Relaxed structures from a DFT study of the aqueous cleavage of the Si-C bond of Si(NH2)3-CH2SiH3 (a cluster model of SiCN) by acid hydrolysis with H3O⁺; 3 further explicit waters

They can include metastable forms and fragments. Learned potentials proposed many of the starting structures.

The reactants' complex (1 C, 20 H, 3 N, 4 O and 2 Si atoms, charge +1, singlet), relaxed in B3LYP-D4 in a continuum of water:
30
pbc="F F F"
N 2.263 -0.953 -0.26
Si 0.914 -0.388 0.584
N -0.611 -1.316 0.131
N 0.507 1.179 -0.01
C 1.104 -0.622 2.404
Si 2.564 0.238 3.214
O -2.905 0.262 0.578
O -2.995 1.603 -1.813
O -0.422 1.095 -2.657
O -0.606 -1.639 -2.712
H 2.877 -1.669 0.122
H 2.356 -0.87 -1.27
H -0.677 -2.224 0.606
H -1.482 -0.776 0.366
H 0.008 1.171 -1.76
H 1.259 1.87 0.019
H 0.179 -0.261 2.888
H 1.177 -1.703 2.622
H 2.488 0.107 4.692
H 3.843 -0.36 2.755
H 2.576 1.685 2.873
H -0.34 1.607 0.371
H -2.787 0.928 1.272
H -2.969 0.775 -0.267
H -2.107 1.454 -2.219
H -3.628 1.208 -2.432
H -0.547 -0.665 -2.86
H 0.079 1.674 -3.251
H -0.653 -1.509 -0.898
H -1.461 -1.9 -3.086

The products' complex (1 C, 20 H, 3 N, 4 O and 2 Si atoms, charge +1, singlet), relaxed in B3LYP-D4 in a continuum of water:
30
pbc="F F F"
N 1.814 0.234 -0.585
Si -0.125 0.655 -0.741
N -0.314 0.27 0.941
N -2.027 1.032 -0.921
C 0.013 -3.335 0.368
Si -1.757 -3.292 -0.234
O 0.7 2.524 2.374
O -0.315 -0.443 -1.976
O 2.196 3.411 0.256
O 0.197 2.216 -1.177
H 2.275 0.789 0.145
H 2.317 0.437 -1.455
H 0.309 1.729 1.923
H -1.251 0.094 1.3
H -2.615 0.203 -0.78
H -2.349 1.747 -0.26
H 0.072 -3.045 1.429
H 0.428 -4.351 0.263
H -1.834 -3.557 -1.695
H -2.403 -1.981 0.031
H -2.566 -4.334 0.456
H -2.244 1.387 -1.858
H 0.641 -2.646 -0.217
H 1.735 3.186 1.104
H 2.186 4.378 0.207
H 0.319 -0.413 1.354
H 0.435 -0.987 -2.252
H 0.975 2.674 -0.773
H 2.004 -0.75 -0.363
H 1.183 2.169 3.136

An intermediate (1 C, 20 H, 3 N, 4 O and 2 Si atoms, charge +1, singlet), relaxed in B3LYP-D4 in a continuum of water:
30
pbc="F F F"
N 0.427 0.197 1.516
Si 0.131 0.691 -0.396
N -1.365 1.458 0.068
N -0.298 1.091 -2.305
C 1.755 1.627 -0.49
Si 3.215 0.592 -1.044
O -1.741 -1.759 2.265
O 0.137 -0.904 -0.859
O 0.283 -2.991 0.919
O -3.306 -0.576 0.382
H 1.301 -0.322 1.65
H 0.493 1.022 2.12
H -1.786 2.135 -0.567
H -1.456 1.811 1.021
H -0.367 2.093 -2.512
H -1.187 0.667 -2.592
H 2.009 2.055 0.495
H 1.666 2.476 -1.188
H 4.464 1.399 -1.074
H 2.992 0.048 -2.41
H 3.434 -0.553 -0.122
H 0.413 0.711 -2.937
H -2.404 -1.404 1.618
H -0.496 -2.718 1.461
H 0.017 -3.815 0.484
H -2.646 0.143 0.184
H 0.237 -1.635 -0.204
H -2.241 -2.038 3.045
H -0.322 -0.398 1.904
H -3.36 -1.101 -0.432

An intermediate (1 C, 20 H, 3 N, 4 O and 2 Si atoms, charge +1, singlet), relaxed in B3LYP-D4 in a continuum of water:
30
pbc="F F F"
N -0.554 0.938 1.169
Si -0.053 0.176 -0.601
N 0.522 -1.542 0.278
N 0.407 -0.672 -2.348
C 1.757 0.816 -0.395
Si 2.137 2.559 -0.93
O -2.709 -1.903 1.502
O -0.623 1.593 -1.417
O -0.543 -1.417 3.09
O -1.61 -0.656 -0.628
H -1.561 1.119 1.203
H -0.345 0.347 1.982
H 0.329 -1.563 1.291
H 0.029 -2.349 -0.114
H 1.045 -1.472 -2.297
H -0.432 -1 -2.834
H 2.457 0.155 -0.937
H 2.053 0.734 0.667
H 3.565 2.898 -0.649
H 1.326 3.572 -0.201
H 1.947 2.772 -2.39
H 0.854 0.014 -2.963
H -3.519 -1.427 1.74
H -1.391 -1.67 2.647
H -0.289 -2.179 3.631
H 1.524 -1.718 0.169
H -1.571 1.673 -1.583
H -2.314 -0.207 -1.116
H -0.092 1.837 1.329
H -2.35 -1.427 0.705
